Relaxed crystal structures

Ir2O2(BO3) (C2/c), relaxed in PBEsol:
{"group": "C2/c", "cell": {"a": 12.71, "b": 4.65, "c": 5.398, "beta": 105.37}, "sites": [["Ir", "8f", 0.1468, 0.7374, 0.7786], ["B", "4e", 0, 0.7617, 0.25], ["O", "4e", 0, 0.4649, 0.25], ["O", "8f", 0.0853, 0.9069, 0.4149], ["O", "8f", 0.2047, 0.4062, 0.6344]]}
